Relaxed surfaces of Fe14GaSi (P4/mmm)

Miller indices refer to the conventional cell with roughly a = 5.0 Å, c = 7.3 Å. A slab's termination, or an adsorbate's site, needn't be the most stable one. Unless it was free, the lattice is the bulk crystal's, which may come from another functional.

A (001) slab (Fe14GaSi, net moment 35.6 μB), relaxed in RPBE with the first 8 atoms held:
16
Lattice="5.0137 0 0 0 5.0137 0 0 0 20.0267" pbc="T T F"
Fe 1.253 1.253 5.882
Fe 3.761 1.253 5.882
Fe 1.253 3.761 5.882
Fe 3.761 3.761 5.882
Fe 0 0 7.809
Fe 2.507 0 7.809
Fe 0 2.507 7.809
Fe 2.507 2.507 7.809
Fe 1.25 1.25 9.786
Fe 3.764 1.25 9.786
Fe 1.25 3.764 9.786
Fe 3.764 3.764 9.786
Si 2.507 2.507 11.548
Fe 2.507 0 11.675
Fe 0 2.507 11.675
Ga 0 0 11.821

A (001) slab with H added as an adsorbate (Fe14GaHSi, net moment 35.6 μB), relaxed in RPBE with the first 8 atoms held:
17
Lattice="5.0137 0 0 0 5.0137 0 0 0 20.0267" pbc="T T F"
Ga 0 0 5.712
Fe 2.507 0 5.836
Fe 0 2.507 5.836
Si 2.507 2.507 5.948
Fe 1.262 1.262 7.729
Fe 3.752 1.262 7.729
Fe 1.262 3.752 7.729
Fe 3.752 3.752 7.729
Fe 0 0 9.711
Fe 2.507 0 9.715
Fe 0 2.507 9.676
Fe 2.507 2.507 9.743
Fe 1.248 1.254 11.671
Fe 3.766 1.254 11.671
Fe 1.248 3.76 11.671
Fe 3.766 3.76 11.671
H 0 2.507 12.429

A (001) slab with OH added as an adsorbate (Fe14GaHOSi, net moment 35.9 μB), relaxed in RPBE with the first 8 atoms held:
18
Lattice="5.0137 0 0 0 5.0137 0 0 0 20.0267" pbc="T T F"
Ga 0 0 5.712
Fe 2.507 0 5.836
Fe 0 2.507 5.836
Si 2.507 2.507 5.948
Fe 1.262 1.262 7.729
Fe 3.752 1.262 7.729
Fe 1.262 3.752 7.729
Fe 3.752 3.752 7.729
Fe 0 0 9.719
Fe 2.507 0 9.713
Fe 0 2.506 9.672
Fe 2.507 2.507 9.752
Fe 1.274 1.228 11.671
Fe 3.739 1.228 11.671
Fe 1.274 3.785 11.671
Fe 3.739 3.785 11.671
O 0 2.506 12.893
H 0 2.508 13.866

A (001) slab with N added as an adsorbate (Fe14GaNSi, net moment 34.5 μB), relaxed in RPBE with the first 8 atoms held:
17
Lattice="5.0137 0 0 0 5.0137 0 0 0 20.0267" pbc="T T F"
Ga 0 0 5.712
Fe 2.507 0 5.836
Fe 0 2.507 5.836
Si 2.507 2.507 5.948
Fe 1.262 1.262 7.729
Fe 3.752 1.262 7.729
Fe 1.262 3.752 7.729
Fe 3.752 3.752 7.729
Fe 0 0 9.715
Fe 2.507 0 9.678
Fe 0 2.507 9.685
Fe 2.507 2.507 9.749
Fe 1.296 1.206 11.661
Fe 3.718 1.206 11.661
Fe 1.296 3.808 11.661
Fe 3.718 3.808 11.661
N 0 2.506 12.159
